Relaxed crystal structures

IrAs2 (P21/c), no spin, relaxed in r2SCAN:
{"group": "P2_1/c", "cell": {"a": 6.091, "b": 6.097, "c": 6.19, "beta": 112.92}, "sites": [["Ir", "4e", 0.2723, 0.0004, 0.2913], ["As", "4e", 0.3386, 0.371, 0.1839], ["As", "4e", 0.1544, 0.6255, 0.3735]]}

ZrIrP (F-43m), relaxed in r2SCAN:
{"group": "F-43m", "cell": {"a": 6.012}, "sites": [["Zr", "4a", 0, 0, 0], ["Ir", "4c", 0.25, 0.25, 0.25], ["P", "4b", 0.5, 0.5, 0.5]]}

LiIrP2 (P63/mmc), relaxed in r2SCAN:
{"group": "P6_3/mmc", "cell": {"a": 3.836, "c": 8.664}, "sites": [["Li", "2d", "1/3", "2/3", 0.75], ["Ir", "2a", 0, 0, 0], ["P", "4f", "1/3", "2/3", 0.1169]]}

IrSbP (Pc), relaxed in r2SCAN:
{"group": "Pc", "cell": {"a": 6.203, "b": 6.227, "c": 6.308, "beta": 113.36}, "sites": [["Ir", "2a", 0.27, 0.7797, 0.297], ["Ir", "2a", 0.7258, 0.7786, 0.7151], ["P", "2a", 0.3504, 0.1109, 0.1742], ["Sb", "2a", 0.1653, 0.3711, 0.3664], ["Sb", "2a", 0.6712, 0.3735, 0.8102], ["P", "2a", 0.8589, 0.1154, 0.619]]}
